Relaxed point defects in Ba8In8O19 (Cm)

Each is one defect in a periodic cell, named by the atoms that it adds and removes. Nearby atoms may have rearranged, and its site needn't be the most stable one. Unless it was free, the lattice is the bulk crystal's, which may come from another functional.

One O vacancy (Ba24In24O56, charge +1, atomic moments summing to 0.5 μB), loosely relaxed in r2SCAN:
104
Lattice="-8.8768 0 8.4967 4.0715 8.296 8.4924 -4.0715 8.296 -8.4924" pbc="T T T"
In -6.311 8.28 -5.687
Ba -3.991 5.901 -4.319
Ba -4.078 10.622 -4.337
In -5.985 8.287 -2.683
O -1.881 10.228 -2.626
O -1.864 6.392 -2.496
In -2.021 4.1 -2.156
O -4.178 12.29 -2.189
O -4.177 4.287 -2.121
In -2.036 12.457 -2.133
O -6.657 6.437 -2.013
O -6.677 10.149 -2.036
In -10.83 8.3 -1.868
In -2.183 8.32 -1.917
O -4.22 8.32 -1.538
Ba -8.472 6.022 -0.073
O -1.209 8.322 -0.089
Ba -8.469 10.58 -0.076
O -2.003 4.257 -0.025
Ba -4.294 6.039 -0.014
O -9.86 8.316 -0.038
Ba -4.316 10.552 0.014
O -2.03 12.304 -0.048
O -1.946 14.763 1.822
O -1.888 1.826 1.888
O -6.209 6.469 1.854
In -1.799 8.307 1.903
O -6.259 10.124 1.871
In -10.424 8.304 1.956
O -4.299 3.993 2.107
In -2.144 4.1 2.075
In -6.454 4.192 2.059
O -8.626 4.312 2.097
O 0.012 12.29 2.11
In -6.437 12.407 2.065
In -2.136 12.485 2.066
O -4.291 12.594 2.096
O 0.051 4.294 2.216
O -11.158 6.419 2.223
O -2.467 6.409 2.231
O -2.522 10.184 2.208
O -8.635 12.295 2.19
O -11.106 10.206 2.303
In -6.533 8.28 2.813
O -8.633 8.266 2.982
O -0.017 8.31 2.953
Ba -4.251 5.896 4.147
O -2.198 4.017 4.201
O -6.509 4.294 4.191
Ba -4.231 10.686 4.162
O -6.48 12.321 4.189
O -2.177 12.587 4.2
Ba -4.457 2.315 4.272
Ba -8.757 5.973 4.281
Ba -0.2 6.03 4.276
Ba -8.665 10.56 4.266
Ba -0.121 10.619 4.272
Ba -4.419 14.269 4.272
In -6.201 8.292 5.829
In 2.417 8.298 5.794
O -6.446 1.91 5.988
O -2.137 6.388 5.994
O -2.122 10.197 5.97
O -6.426 14.697 5.969
O -8.785 12.592 6.237
In -2.291 4.102 6.332
In -6.594 4.192 6.332
In -6.579 12.409 6.323
In -2.27 12.484 6.339
O -8.747 4.006 6.37
O -4.445 4.29 6.37
O 1.703 6.397 6.356
O -4.431 12.307 6.363
O -6.914 6.445 6.492
O 1.727 10.147 6.471
O -6.914 10.159 6.453
In -2.441 8.3 6.635
O -4.478 8.296 7.04
O -2.293 4.251 8.446
Ba -8.734 6.01 8.422
Ba -0.076 6 8.408
O -1.398 8.293 8.427
Ba -8.686 10.574 8.445
Ba -0.082 10.594 8.414
O -2.29 12.325 8.448
O -6.657 12.579 8.431
Ba -8.869 2.249 8.485
O -6.615 4.021 8.452
Ba -4.563 6.027 8.496
Ba -4.549 10.577 8.499
Ba -8.864 14.319 8.5
O -6.494 10.123 10.341
In -2.016 8.3 10.407
In -6.694 4.162 10.537
O -6.46 6.429 10.455
In -6.703 12.419 10.56
O -2.727 6.405 10.686
O -2.748 10.179 10.712
In -6.797 8.306 11.32
O -0.262 8.298 11.5
Ba -4.415 5.969 12.632
Ba -4.487 10.697 12.644
O -6.745 12.308 12.692
O -4.732 8.272 15.486

One interstitial Ba atom (Ba25In24O57, charge +2), loosely relaxed in r2SCAN:
106
Lattice="-8.8768 0 8.4967 4.0715 8.296 8.4924 -4.0715 8.296 -8.4924" pbc="T T T"
In -6.331 8.314 -5.825
Ba -3.936 5.899 -4.411
Ba -3.939 10.73 -4.414
In -5.883 8.313 -2.981
O -1.947 6.421 -2.514
O -1.95 10.216 -2.526
In -2.027 4.105 -2.179
In -2.025 12.528 -2.18
O -4.191 4.324 -2.143
O -6.737 10.047 -2.052
O -4.188 12.312 -2.144
O -6.739 6.586 -2.045
In -10.758 8.319 -1.854
In -2.299 8.321 -1.882
O -4.365 8.318 -1.455
O -2.025 4.284 -0.052
Ba -8.768 5.755 -0.139
O -9.544 8.319 -0.119
O -2.026 12.345 -0.053
O -6.388 4.161 -0.048
Ba -4.094 5.957 0.006
Ba -6.766 8.322 0.008
O -1.359 8.322 -0.041
Ba -4.09 10.68 0.008
O -6.384 12.453 -0.047
O -1.911 1.849 1.803
In -10.312 8.315 1.846
O -1.914 14.784 1.796
O -6.103 6.611 1.911
O -6.093 10.017 1.924
In -1.79 8.318 1.982
O -4.288 4.043 2.079
In -2.122 4.086 2.073
O -8.616 4.306 2.106
In -6.439 4.3 2.058
O 0.019 4.316 2.115
O -11.043 6.424 2.1
O -11.041 10.208 2.097
O -8.615 12.327 2.104
In -6.439 12.335 2.059
O 0.019 12.317 2.114
In -2.122 12.546 2.074
O -4.29 12.595 2.082
O -2.421 6.4 2.266
O -2.422 10.235 2.272
O -8.554 8.318 2.948
O 0.003 8.319 3.005
In -6.456 8.311 3.134
O -2.194 3.962 4.204
O -6.504 4.374 4.176
Ba -4.169 5.917 4.175
Ba -4.179 10.717 4.175
O -6.508 12.272 4.177
O -2.195 12.674 4.205
Ba -4.501 2.361 4.251
Ba -8.826 6.014 4.255
Ba -0.136 6.002 4.285
Ba -8.818 10.624 4.254
Ba -0.136 10.635 4.284
Ba -4.5 14.275 4.256
In 2.456 8.319 5.832
In -6.211 8.318 5.935
O -2.098 6.393 6.029
O -2.102 10.241 6.023
O -6.428 1.973 6.08
O -6.432 14.663 6.084
In -2.274 4.04 6.333
O -8.76 4.06 6.327
In -6.626 4.341 6.297
In -6.627 12.3 6.299
O -8.759 12.573 6.33
In -2.277 12.59 6.333
O -4.448 4.361 6.359
O -4.451 12.28 6.356
O -7.012 6.507 6.466
O 1.741 6.463 6.475
O -7.005 10.132 6.464
O 1.734 10.174 6.47
In -2.411 8.317 6.607
O -4.45 8.314 7.035
Ba -4.703 2.59 8.352
O -6.676 4.212 8.433
Ba -0.109 6.034 8.392
Ba -8.76 6.08 8.439
O -1.454 8.316 8.449
Ba -8.757 10.558 8.44
Ba -0.114 10.602 8.391
O -6.671 12.425 8.436
Ba -8.867 14.324 8.449
Ba -8.867 2.311 8.45
Ba -4.482 6.113 8.547
Ba -4.476 10.524 8.538
O -6.424 6.516 10.386
In -2.017 8.319 10.442
O -6.422 10.112 10.381
In -6.705 4.295 10.56
In -6.705 12.332 10.562
O -2.693 6.416 10.728
O -2.687 10.224 10.733
In -6.773 8.316 11.365
O -0.249 8.318 11.523
O -6.748 4.309 12.677
Ba -4.457 5.913 12.657
Ba -4.456 10.723 12.656
O -6.749 12.328 12.679
O -4.66 8.321 15.503

One interstitial In atom (Ba24In25O57, charge +1), loosely relaxed in r2SCAN:
106
Lattice="-8.8768 0 8.4967 4.0715 8.296 8.4924 -4.0715 8.296 -8.4924" pbc="T T T"
In -6.315 8.312 -5.771
Ba -3.952 5.882 -4.365
Ba -3.938 10.718 -4.375
In -5.903 8.272 -2.902
O -1.93 6.407 -2.502
O -1.929 10.217 -2.479
In -2.025 4.095 -2.164
In -2.01 12.546 -2.178
O -4.178 4.28 -2.138
O -6.66 6.473 -2.106
O -4.176 12.324 -2.143
In -10.803 8.29 -1.882
In -2.258 8.304 -1.855
O -6.672 10.029 -1.933
O -4.328 8.32 -1.426
Ba -8.573 5.904 -0.125
O -9.783 8.296 -0.073
In -6.49 8.506 -0.065
Ba -8.725 10.753 -0.102
O -1.998 12.381 -0.054
O -2.034 4.259 -0.04
Ba -4.207 5.945 0.028
O -1.271 8.311 -0.042
Ba -4.079 10.699 -0.005
O -1.885 1.821 1.809
O -6.138 10.06 1.821
O -1.898 14.783 1.833
In -10.355 8.305 1.918
O -6.117 6.436 2.014
In -1.793 8.294 1.961
In -6.441 12.368 2.046
O -4.283 3.961 2.103
In -2.126 4.068 2.082
In -6.446 4.198 2.069
O -8.612 4.293 2.101
O 0.014 4.304 2.126
O -8.615 12.314 2.105
O 0.034 12.316 2.105
In -2.105 12.535 2.07
O -4.275 12.595 2.076
O -11.08 6.416 2.2
O -11.064 10.213 2.165
O -2.429 10.215 2.233
O -2.455 6.387 2.264
In -6.533 8.277 2.939
O -0.011 8.294 3.006
O -8.635 8.31 3.073
Ba -4.195 10.692 4.145
O -2.198 3.915 4.222
O -6.506 4.27 4.199
Ba -4.229 5.89 4.161
O -6.49 12.263 4.17
O -2.176 12.615 4.188
Ba -4.455 14.258 4.249
Ba -4.489 2.319 4.28
Ba -8.792 5.972 4.266
Ba -0.144 5.983 4.277
Ba -8.791 10.635 4.282
Ba -0.117 10.62 4.257
In -6.213 8.313 5.831
In 2.431 8.302 5.798
O -2.121 6.382 5.998
O -2.103 10.207 5.968
O -6.413 14.668 5.996
O -6.441 1.939 6.063
In -2.27 4.072 6.345
In -6.615 4.273 6.315
O -4.428 12.282 6.345
In -6.589 12.355 6.31
In -2.261 12.51 6.323
O -8.739 12.598 6.336
O -8.759 4.039 6.35
O -4.443 4.296 6.367
O -6.951 6.475 6.45
O 1.702 6.464 6.452
O -6.947 10.145 6.47
O 1.738 10.157 6.454
In -2.432 8.302 6.597
O -4.469 8.31 6.996
O -6.67 4.148 8.442
O -2.29 4.245 8.441
Ba -8.742 6.043 8.43
Ba -0.092 6.052 8.401
O -1.461 8.308 8.433
Ba -8.718 10.57 8.432
Ba -0.082 10.567 8.393
O -2.286 12.357 8.443
O -6.631 12.515 8.436
Ba -8.849 2.273 8.461
Ba -4.522 6.084 8.5
Ba -4.535 10.54 8.507
Ba -8.833 14.341 8.479
O -6.452 6.499 10.357
In -2.026 8.302 10.426
O -6.477 10.121 10.359
In -6.703 4.261 10.564
In -6.688 12.381 10.555
O -2.707 6.402 10.71
O -2.734 10.184 10.741
In -6.788 8.305 11.329
O -0.249 8.302 11.494
Ba -4.451 5.917 12.642
O -6.737 4.308 12.684
Ba -4.482 10.698 12.665
O -6.74 12.313 12.686
O -4.7 8.293 15.464

One interstitial In atom (Ba24In25O57, charge +3), loosely relaxed in r2SCAN:
106
Lattice="-8.8768 0 8.4967 4.0715 8.296 8.4924 -4.0715 8.296 -8.4924" pbc="T T T"
In -6.314 8.294 -5.601
Ba -3.963 10.683 -4.3
Ba -3.946 5.911 -4.246
In -6.009 8.309 -2.675
O -1.817 10.144 -2.575
O -1.847 6.375 -2.469
In -2.013 4.121 -2.082
O -4.186 4.35 -2.095
O -4.158 12.224 -2.104
In -1.993 12.259 -2.111
O -6.71 6.495 -2.036
O -6.707 10.117 -2.014
In -2.159 8.281 -1.857
In -10.959 8.309 -1.79
O -4.214 8.311 -1.599
O -6.412 4.251 -0.012
O -2.064 4.358 0.016
Ba -8.51 6.066 -0.022
Ba -4.317 6.16 0.045
O -9.969 8.314 0.019
O -1.21 8.321 -0.014
Ba -8.516 10.568 -0.015
O -2.053 12.256 -0.012
O -6.395 12.376 -0.012
Ba -4.371 10.438 0.078
O -2.095 15.185 1.34
O -2.092 1.474 1.388
O -6.218 6.533 1.905
In -10.447 8.302 2.028
In -1.731 8.307 1.989
O -6.249 10.115 1.967
In -6.45 4.333 2.111
In -2.147 4.317 2.108
In -2.155 12.285 2.095
In -6.449 12.354 2.107
O -4.29 4.11 2.196
O -8.613 4.327 2.176
O 0.004 4.287 2.166
O -8.612 12.322 2.173
O -0.01 12.313 2.156
O -4.283 12.528 2.178
O -11.118 6.392 2.321
O -2.506 6.471 2.344
O -2.525 10.138 2.344
O -11.084 10.229 2.306
In -6.543 8.297 2.928
O -8.647 8.287 3.037
O 0.026 8.316 3.075
O -2.158 3.952 4.205
O -6.504 4.315 4.241
O -6.506 12.342 4.238
O -2.163 12.655 4.195
Ba -4.501 2.36 4.314
Ba -4.232 5.946 4.287
Ba -8.748 5.999 4.339
Ba -8.689 10.605 4.279
Ba -4.264 10.678 4.277
Ba -4.503 14.265 4.319
Ba -0.104 6.007 4.414
Ba -0.151 10.623 4.384
In 2.551 8.412 5.578
In -6.134 8.301 5.917
O -6.53 1.903 6.033
O -6.54 14.711 6.041
O -2.088 6.345 6.167
O -2.101 10.254 6.161
In -2.294 12.594 6.345
O -8.75 4.013 6.403
In -2.286 4.017 6.351
In -6.587 4.2 6.385
O -4.433 4.255 6.388
In -6.589 12.426 6.383
O -4.435 12.366 6.38
O -8.762 12.572 6.402
O -6.852 6.447 6.54
O -6.827 10.176 6.516
O 1.451 6.997 6.687
O 1.676 9.991 6.727
In -2.257 8.301 6.761
O -4.334 8.301 7.059
In 1.65 8.373 8.296
Ba -0.234 5.733 8.436
Ba -8.682 6.037 8.44
O -0.881 8.322 8.44
O -6.591 4.067 8.514
Ba -4.523 5.996 8.508
Ba -8.617 10.554 8.456
Ba -4.504 10.63 8.493
Ba -0.292 10.905 8.483
O -6.589 12.564 8.509
Ba -8.771 14.216 8.549
Ba -8.736 2.386 8.557
O -6.46 10.141 10.331
O -6.457 6.483 10.385
In -1.821 8.308 10.365
In -6.687 4.227 10.641
O -2.625 6.427 10.589
O -2.603 10.203 10.574
In -6.69 12.404 10.634
In -6.792 8.323 11.215
O -0.248 8.309 11.708
Ba -4.424 5.912 12.62
Ba -4.385 10.726 12.582
O -6.755 4.407 12.794
O -6.763 12.192 12.775
O -4.892 8.298 15.676

One interstitial In atom (Ba24In25O57, charge -1), loosely relaxed in r2SCAN:
106
Lattice="-8.8768 0 8.4967 4.0715 8.296 8.4924 -4.0715 8.296 -8.4924" pbc="T T T"
In -6.32 8.295 -5.608
Ba -4.01 5.902 -4.373
Ba -4.011 10.689 -4.376
O -1.842 6.378 -2.399
In -7.699 8.293 -2.384
O -1.844 10.211 -2.405
In -4.91 8.296 -2.289
In -2.064 4.116 -2.169
O -4.229 4.274 -2.153
O -4.229 12.317 -2.153
In -2.064 12.473 -2.169
In -10.761 8.295 -1.942
O -6.337 6.69 -1.772
O -6.339 9.9 -1.775
In -2.095 8.296 -1.626
O -2.067 4.196 -0.056
O -0.664 8.296 -0.073
O -2.066 12.392 -0.056
Ba -0.032 2.217 -0.043
Ba -8.524 5.976 0.012
O -9.878 8.295 -0.039
Ba -8.526 10.615 0.011
Ba -0.033 14.373 -0.042
Ba -4.29 5.904 0.127
O -3.443 8.296 0.051
Ba -4.291 10.686 0.127
In -1.894 8.296 1.681
O -2.005 1.824 1.781
O -2.007 14.766 1.779
O -6.329 6.439 1.896
O -6.329 10.15 1.897
In -10.451 8.295 1.954
O -4.356 4.004 2.07
In -2.148 4.058 2.058
In -6.527 4.183 2.052
O 0.001 4.25 2.099
O -8.673 4.314 2.119
O -8.673 12.275 2.12
O 0.001 12.341 2.099
In -6.528 12.406 2.052
In -2.148 12.533 2.058
O -4.356 12.586 2.07
O -11.144 6.404 2.204
O -11.144 10.187 2.2
O -2.397 6.335 2.286
O -2.397 10.256 2.286
In -6.574 8.294 2.808
O -8.678 8.295 3.018
O -0.144 8.295 2.963
Ba -4.571 2.343 4.085
Ba -4.251 5.882 4.134
Ba -4.25 10.709 4.133
Ba -4.571 14.247 4.084
O -2.252 3.89 4.204
O -6.537 4.285 4.168
Ba -0.2 5.979 4.204
Ba -0.2 10.609 4.205
O -6.537 12.306 4.168
O -2.25 12.701 4.205
Ba -8.777 5.978 4.314
Ba -8.775 10.611 4.315
In -6.23 8.295 5.817
In 2.394 8.295 5.753
O -6.545 1.938 5.912
O -2.189 6.375 5.93
O -2.191 10.214 5.928
O -6.546 14.654 5.909
O -8.773 3.979 6.337
In -6.604 4.119 6.301
O -4.422 4.134 6.321
In -2.279 4.074 6.33
In -6.603 12.473 6.301
O -4.422 12.456 6.322
In -2.28 12.515 6.33
O -8.773 12.61 6.335
O -6.837 6.386 6.432
O 1.694 6.449 6.437
O 1.692 10.14 6.437
O -6.835 10.206 6.43
In -2.479 8.295 6.541
O -4.498 8.294 7.003
O -6.603 4.003 8.432
O -2.388 4.301 8.435
Ba -8.709 5.916 8.39
Ba -4.602 6.017 8.445
Ba -0.084 6.051 8.396
O -1.514 8.295 8.365
Ba -0.083 10.538 8.397
Ba -4.601 10.573 8.444
Ba -8.708 10.675 8.39
O -2.387 12.287 8.435
O -6.604 12.588 8.433
O -6.507 6.45 10.349
In -2.129 8.295 10.343
O -6.506 10.14 10.348
In -6.736 4.179 10.557
In -6.736 12.412 10.558
O -2.814 6.406 10.698
O -2.813 10.185 10.698
In -6.937 8.295 11.233
O -0.317 8.295 11.299
Ba -4.574 5.916 12.64
Ba -4.574 10.675 12.638
O -6.778 4.259 12.688
O -6.778 12.331 12.687
O -4.696 8.294 15.386

One interstitial In atom (Ba24In25O57, charge -3), loosely relaxed in r2SCAN:
106
Lattice="-8.8768 0 8.4967 4.0715 8.296 8.4924 -4.0715 8.296 -8.4924" pbc="T T T"
In -6.24 8.298 -5.72
Ba -3.944 5.892 -4.436
Ba -3.944 10.704 -4.439
In -5.323 8.299 -2.63
O -1.944 6.396 -2.494
O -1.945 10.199 -2.497
In -2.066 4.124 -2.19
O -4.23 4.24 -2.2
O -4.23 12.356 -2.199
In -2.066 12.47 -2.19
In -8.166 8.296 -2.147
O -6.523 6.593 -1.874
O -6.524 10.004 -1.877
In -2.398 8.297 -1.699
O -9.337 8.298 -0.289
O -0.826 8.298 -0.241
O -2.122 4.3 -0.081
O -2.122 12.293 -0.08
Ba -0.029 2.379 0.025
Ba -8.549 5.843 0.022
Ba -4.375 5.934 0.043
Ba -4.375 10.662 0.044
Ba -8.55 10.753 0.021
Ba -0.03 14.216 0.025
O -12.07 8.297 0.187
O -3.514 8.298 0.157
In -10.488 8.298 1.609
In -1.916 8.299 1.615
O -2.027 1.893 1.767
O -2.03 14.703 1.766
O -6.333 6.403 1.895
O -6.332 10.193 1.895
O -4.359 4.001 2.047
In -6.506 4.13 2.038
In -2.171 4.131 2.039
In -6.506 12.466 2.038
In -2.171 12.465 2.039
O -4.359 12.594 2.048
O -8.643 4.206 2.117
O -0.007 4.291 2.073
O -0.006 12.306 2.072
O -8.643 12.389 2.117
O -10.926 6.308 2.2
O -10.926 10.288 2.199
O -2.416 6.347 2.298
O -2.416 10.25 2.299
In -6.656 8.298 2.709
O -0.136 8.298 2.829
O -8.745 8.299 2.856
Ba -4.5 2.31 4.127
Ba -4.285 5.898 4.109
Ba -4.286 10.698 4.109
Ba -4.499 14.287 4.124
O -2.249 3.909 4.176
O -6.52 4.234 4.155
Ba -8.849 6.006 4.209
Ba -0.181 6.041 4.181
Ba -8.848 10.589 4.209
Ba -0.182 10.554 4.181
O -6.521 12.363 4.155
O -2.247 12.689 4.177
In -6.269 8.297 5.704
In 2.711 8.296 5.846
O -2.169 6.387 5.885
O -2.171 10.208 5.885
O -6.519 1.921 6.089
O -6.517 14.674 6.091
O -8.787 4.04 6.29
In -6.622 4.145 6.279
In -2.291 4.081 6.298
O -4.438 4.237 6.295
O -4.438 12.358 6.295
In -6.621 12.45 6.279
In -2.291 12.515 6.298
O -8.786 12.553 6.289
O -6.873 6.417 6.374
O -6.87 10.179 6.373
O 1.787 6.481 6.468
In -2.471 8.297 6.496
O 1.783 10.109 6.467
O -4.509 8.297 6.875
Ba -8.719 6.003 8.34
O -1.531 8.298 8.334
Ba -8.717 10.592 8.341
O -6.609 4.118 8.406
O -2.382 4.367 8.409
Ba -4.608 6.079 8.413
Ba -0.051 6.055 8.37
Ba -4.607 10.516 8.413
Ba -0.052 10.542 8.371
O -2.382 12.229 8.409
O -6.608 12.475 8.407
O -6.532 6.483 10.255
In -2.059 8.299 10.338
O -6.531 10.111 10.256
In -6.72 4.261 10.533
In -6.72 12.334 10.533
O -2.778 6.438 10.707
O -2.778 10.16 10.705
O -0.225 8.299 11.234
In -6.886 8.297 11.293
Ba -4.532 5.933 12.64
Ba -4.533 10.662 12.637
O -6.787 4.344 12.668
O -6.787 12.25 12.667
In -3.094 8.297 15.205

One interstitial In atom (Ba24In25O57, charge +2, atomic moments summing to 0.6 μB), loosely relaxed in r2SCAN:
106
Lattice="-8.8768 0 8.4967 4.0715 8.296 8.4924 -4.0715 8.296 -8.4924" pbc="T T T"
In -6.285 8.304 -5.819
Ba -3.903 5.889 -4.442
Ba -3.897 10.721 -4.448
In -5.851 8.321 -2.942
O -1.959 6.4 -2.503
O -1.958 10.207 -2.506
In -2.029 4.114 -2.152
In -2.029 12.491 -2.151
O -4.195 4.303 -2.133
O -4.194 12.296 -2.132
In -2.301 8.304 -1.864
O -6.811 6.796 -1.818
In -10.622 8.302 -1.789
O -6.78 9.869 -1.815
O -4.369 8.303 -1.388
In -6.807 8.31 -0.227
Ba -8.665 5.705 -0.073
O -9.193 8.305 -0.095
Ba -8.671 10.903 -0.064
O -2.033 4.261 -0.027
Ba -4.195 5.959 0.01
O -1.347 8.304 -0.029
Ba -4.19 10.643 0.015
O -2.033 12.344 -0.025
O -6.418 6.848 1.338
O -6.413 9.747 1.34
O -1.886 1.845 1.828
In -10.24 8.304 1.816
O -1.888 14.762 1.832
O -10.968 6.374 2.038
In -1.815 8.304 1.985
O -10.97 10.235 2.037
In -6.46 4.022 2.061
O -4.313 4.028 2.12
In -2.128 4.099 2.097
O -8.598 4.199 2.143
O 0.018 4.32 2.126
O 0.019 12.289 2.124
O -8.598 12.411 2.145
In -2.128 12.51 2.097
In -6.46 12.594 2.062
O -4.312 12.578 2.123
O -2.467 6.388 2.285
O -2.467 10.221 2.282
In -6.566 8.296 2.857
O -0.013 8.301 2.994
O -8.652 8.304 3.163
O -2.199 3.903 4.246
O -6.474 4.382 4.161
Ba -4.193 5.926 4.202
Ba -4.2 10.677 4.188
O -6.474 12.229 4.16
O -2.198 12.702 4.245
Ba -4.462 2.319 4.347
Ba -8.825 5.956 4.262
Ba -0.099 5.991 4.275
Ba -0.09 10.613 4.264
Ba -8.825 10.651 4.259
Ba -4.454 14.29 4.354
In -6.26 8.302 5.764
In 2.488 8.301 5.874
O -2.065 6.392 5.975
O -2.066 10.196 5.952
O -6.424 1.997 6.143
O -6.419 14.605 6.146
O -8.756 4.064 6.346
In -6.61 4.307 6.309
In -6.609 12.296 6.308
O -8.755 12.543 6.348
In -2.25 4.165 6.362
O -4.414 4.366 6.356
O -6.964 6.501 6.436
O -6.968 10.103 6.432
O -4.411 12.232 6.351
In -2.246 12.397 6.355
O 1.771 6.442 6.492
O 1.773 10.161 6.488
In -2.385 8.298 6.584
O -4.45 8.304 6.821
O -6.652 4.263 8.439
Ba -0.04 6.046 8.403
Ba -8.763 6.064 8.433
Ba -8.764 10.543 8.433
Ba -0.03 10.556 8.409
O -6.648 12.34 8.438
Ba -8.819 2.308 8.454
O -2.301 4.346 8.458
Ba -4.565 6.168 8.503
O -1.489 8.306 8.457
Ba -4.567 10.437 8.51
O -2.301 12.256 8.452
Ba -8.82 14.3 8.457
O -6.463 6.53 10.369
O -6.459 10.078 10.383
In -1.97 8.306 10.471
In -6.692 4.316 10.561
In -6.691 12.297 10.56
O -2.721 6.455 10.81
O -2.723 10.157 10.809
In -6.785 8.299 11.394
O -0.199 8.304 11.533
O -6.749 4.311 12.694
Ba -4.475 5.935 12.738
Ba -4.478 10.671 12.733
O -6.75 12.302 12.692
O -4.575 8.302 15.481

One interstitial O atom (Ba24In24O58, charge +2), loosely relaxed in r2SCAN:
106
Lattice="-8.8768 0 8.4967 4.0715 8.296 8.4924 -4.0715 8.296 -8.4924" pbc="T T T"
In -6.384 8.31 -6.076
Ba -4.035 6.006 -4.334
O -5.315 8.308 -4.299
Ba -4.039 10.61 -4.336
O -1.833 6.435 -2.473
O -1.837 10.183 -2.477
In -5.927 8.311 -2.314
In -2.041 4.206 -2.189
In -2.041 12.412 -2.19
O -4.195 4.322 -2.148
O -4.195 12.301 -2.15
O -6.681 6.453 -1.99
O -6.68 10.169 -1.993
In -10.804 8.31 -1.839
In -2.147 8.309 -1.75
O -4.154 8.309 -1.196
O -2.07 4.286 -0.076
O -2.071 12.33 -0.077
Ba -8.462 6.008 -0.034
O -9.798 8.309 -0.04
O -0.981 8.309 0.015
Ba -8.46 10.609 -0.035
Ba -4.325 5.994 0.085
Ba -4.324 10.626 0.083
O -1.985 1.861 1.623
O -1.985 14.76 1.618
O -6.271 6.457 1.914
In -10.396 8.308 1.949
In -1.788 8.311 1.941
O -6.269 10.16 1.911
In -2.149 4.097 2.043
In -2.147 12.523 2.043
O -4.315 3.995 2.124
In -6.477 4.159 2.081
O -8.638 4.276 2.125
O 0.01 4.295 2.073
O -8.637 12.342 2.124
O 0.01 12.325 2.072
In -6.476 12.46 2.081
O -4.313 12.625 2.123
O -11.127 6.424 2.21
O -2.479 6.425 2.232
O -11.128 10.192 2.209
O -2.477 10.197 2.231
In -6.542 8.31 2.837
O -8.641 8.309 3.025
O -0.001 8.311 3.089
O -2.191 3.966 4.172
O -6.529 4.236 4.199
Ba -4.258 5.891 4.153
Ba -0.154 5.939 4.243
Ba -4.257 10.727 4.153
Ba -0.155 10.683 4.243
O -6.528 12.381 4.198
O -2.191 12.657 4.172
Ba -4.433 2.293 4.292
Ba -8.723 5.982 4.267
Ba -8.722 10.636 4.268
Ba -4.437 14.328 4.293
In -6.184 8.309 5.832
O -6.488 1.903 5.978
O -2.127 6.393 5.985
O -2.13 10.229 5.983
O -6.491 14.715 5.983
O -8.764 4.001 6.346
In -2.278 4.106 6.318
In -6.585 4.179 6.322
O -4.43 4.263 6.339
O 1.683 6.435 6.283
O 1.677 10.185 6.29
In -6.585 12.44 6.321
O -4.43 12.359 6.338
In -2.278 12.517 6.318
O -8.764 12.616 6.346
O -6.876 6.435 6.458
In 2.219 8.311 6.476
O -6.876 10.183 6.458
In -2.421 8.31 6.623
O -4.457 8.308 7.052
Ba -8.759 5.93 8.33
Ba -8.759 10.689 8.331
O -2.315 4.273 8.448
Ba -0.147 5.935 8.383
O -1.314 8.31 8.401
Ba -0.149 10.687 8.384
O -2.314 12.348 8.448
Ba -8.781 2.341 8.51
O -6.603 4.059 8.45
Ba -4.532 6 8.454
Ba -4.531 10.62 8.452
O -6.604 12.557 8.451
Ba -8.78 14.278 8.509
O -6.424 6.464 10.425
In -1.99 8.31 10.377
O -6.425 10.153 10.421
In -6.708 4.129 10.573
In -7.085 8.309 10.613
In -6.708 12.486 10.574
O -2.759 6.451 10.699
O -2.76 10.17 10.696
O -0.235 8.309 11.504
O -6.742 4.299 12.687
Ba -4.536 5.958 12.658
Ba -4.535 10.661 12.657
O -6.742 12.316 12.688
O -4.726 8.312 15.588
